Relaxed crystal structures

LaCeN2 (R-3m), relaxed in r2SCAN:
{"group": "R-3m", "cell": {"a": 3.654, "c": 17.994}, "sites": [["La", "3a", 0, 0, 0], ["Ce", "3b", 0, 0, 0.5], ["N", "6c", 0, 0, 0.2439]]}
